Relaxed surfaces of Sc4SiTe3 (P2/c)

Miller indices refer to the conventional cell with roughly a = 7.1 Å, b = 8.2 Å, c = 7.0 Å, beta = 109.2°. A slab's termination, or an adsorbate's site, needn't be the most stable one. Unless it was free, the lattice is the bulk crystal's, which may come from another functional.

A (10-1) slab (16 Sc, 4 Si and 12 Te atoms), relaxed in r2SCAN:
32
Lattice="8.2259 0 0 0 8.2246 0 0 0 23.9656" pbc="T T F"
Te 3.094 3.083 7.441
Te 7.207 3.092 7.392
Te 3.1 7.196 7.472
Si 7.204 7.198 7.607
Sc 0.861 5.342 7.842
Sc 5.338 0.859 7.858
Sc 5.33 5.336 7.859
Sc 0.903 0.888 8.025
Sc 7.323 7.341 10.331
Sc 7.367 2.825 10.418
Sc 2.861 2.861 10.371
Si 1.026 0.984 10.627
Te 0.988 5.094 10.645
Te 5.101 5.098 10.624
Sc 2.912 7.304 10.616
Te 5.1 1.025 10.663
Sc 1.106 0.921 13.35
Te 3.031 3.13 13.321
Te 7.143 3.127 13.342
Si 2.993 7.241 13.339
Te 7.144 7.2 13.303
Sc 4.877 5.399 13.547
Sc 4.921 0.883 13.635
Sc 1.157 5.363 13.595
Sc 3.115 7.337 15.941
Sc 3.158 2.883 16.123
Sc 6.914 2.889 16.106
Sc 6.906 7.366 16.108
Si 5.04 1.026 16.359
Te 0.918 1.028 16.493
Te 0.924 5.142 16.524
Te 5.037 5.132 16.574

A (121) slab (32 Sc, 8 Si and 24 Te atoms), relaxed in r2SCAN:
64
Lattice="11.5651 0 0 -0.1348 11.6315 0 0 0 24.2719" pbc="T T F"
Te 7.301 0.019 7.545
Te 10.165 2.885 7.505
Te 7.213 5.837 7.533
Te 10.056 8.738 7.536
Te 1.521 0.021 7.707
Te 4.37 2.881 7.665
Si 1.464 5.871 7.738
Si 4.257 8.683 7.747
Sc 1.491 3.26 7.992
Sc 4.139 5.965 7.959
Sc 1.554 8.547 7.981
Sc 6.892 8.702 7.975
Sc 4.252 11.327 7.99
Sc 10.087 11.618 8.049
Sc 10.328 5.819 8.112
Sc 7.259 2.977 8.2
Sc 4.32 8.679 10.432
Sc 7.444 5.646 10.549
Sc 1.237 5.832 10.452
Sc 10.106 8.393 10.512
Sc 7.329 0.327 10.572
Sc 9.986 3.1 10.552
Si 10.122 5.775 10.716
Te 1.512 2.927 10.783
Sc 4.598 2.906 10.79
Si 7.286 2.958 10.772
Te 4.366 5.801 10.776
Te 1.423 8.755 10.816
Te 7.225 8.764 10.782
Te 4.31 11.604 10.792
Te 10.072 11.604 10.824
Sc 1.548 0.04 10.881
Te 1.493 5.842 13.448
Sc 10.152 5.776 13.391
Te 7.334 0.015 13.496
Si 4.414 2.858 13.5
Sc 7.102 2.909 13.482
Te 10.188 2.889 13.488
Te 7.255 5.843 13.48
Te 4.34 8.683 13.49
Te 10.142 8.692 13.456
Si 1.578 0.04 13.556
Sc 4.255 0.169 13.723
Sc 1.714 2.715 13.72
Sc 4.371 5.488 13.7
Sc 7.245 8.768 13.84
Sc 1.459 9.054 13.76
Sc 10.328 11.614 13.82
Sc 4.441 2.838 16.072
Sc 1.478 5.829 16.223
Sc 1.237 11.628 16.159
Sc 10.209 2.555 16.28
Sc 7.313 6.12 16.282
Sc 4.673 8.745 16.297
Sc 10.011 8.899 16.291
Sc 7.426 11.481 16.313
Si 7.308 8.764 16.524
Si 10.101 11.576 16.534
Te 7.33 2.934 16.607
Te 10.179 5.794 16.565
Te 4.399 5.796 16.726
Te 1.509 8.708 16.736
Te 4.353 11.61 16.739
Te 1.535 2.93 16.767

A (010) slab (16 Sc, 4 Si and 12 Te atoms), relaxed in r2SCAN:
32
Lattice="7.041 0 0 -2.3465 6.7548 0 0 0 29.3919" pbc="T T F"
Te 1.76 0 7.283
Te 4.107 3.377 7.449
Sc 6.323 1.505 7.949
Sc 1.892 5.25 7.949
Sc 2.992 1.466 9.556
Te 0.587 3.377 9.58
Sc -1.818 5.289 9.556
Si 5.281 0 9.722
Si 1.76 0 11.512
Sc -0.497 1.485 11.537
Sc 1.671 5.27 11.537
Te 4.107 3.377 11.557
Sc 2.807 1.55 13.374
Sc -1.633 5.205 13.374
Te 5.281 0 13.742
Te 0.587 3.377 13.729
Te 1.76 0 15.65
Te 4.107 3.377 15.662
Sc 6.328 1.55 16.017
Sc 1.887 5.205 16.017
Te 0.587 3.377 17.835
Si 5.281 0 17.88
Sc 3.023 1.485 17.855
Sc 5.192 5.27 17.855
Si 1.76 0 19.67
Sc 6.512 1.466 19.836
Te 4.107 3.377 19.812
Sc 1.703 5.289 19.836
Sc 2.803 1.505 21.443
Sc -1.629 5.25 21.443
Te 0.587 3.377 21.942
Te 5.281 0 22.109

A (011) slab (16 Sc, 4 Si and 12 Te atoms), relaxed in r2SCAN:
32
Lattice="7.1508 0 0 2.3104 10.5774 0 0 0 24.0771" pbc="T T F"
Te 7.687 3.451 7.308
Te 5.155 8.714 7.337
Sc 1.475 0.663 7.886
Sc 6.497 6.154 7.978
Te 4.123 5.002 8.754
Si 8.817 10.277 8.843
Sc 5.626 2.21 8.966
Sc 2.84 7.83 9.04
Sc 6.64 9.179 9.917
Sc 1.624 4.297 9.978
Te 3.055 1.419 10.112
Si 7.762 6.73 10.133
Sc 0.59 0.252 11.223
Sc 5.607 5.707 11.408
Te 6.645 2.956 11.481
Te 4.16 8.238 11.514
Te 2.99 4.553 12.564
Te 7.657 9.834 12.597
Sc 8.695 7.083 12.669
Sc 4.251 1.961 12.854
Si 6.539 6.061 13.944
Te 1.785 0.794 13.966
Sc 5.527 8.493 14.099
Sc 7.661 3.612 14.161
Sc 4.31 4.961 15.037
Sc 6.365 0.003 15.111
Si 5.485 2.513 15.234
Te 3.028 7.789 15.323
Sc 7.804 6.636 16.099
Sc 3.366 1.55 16.191
Te 1.996 4.076 16.74
Te 6.615 9.339 16.769
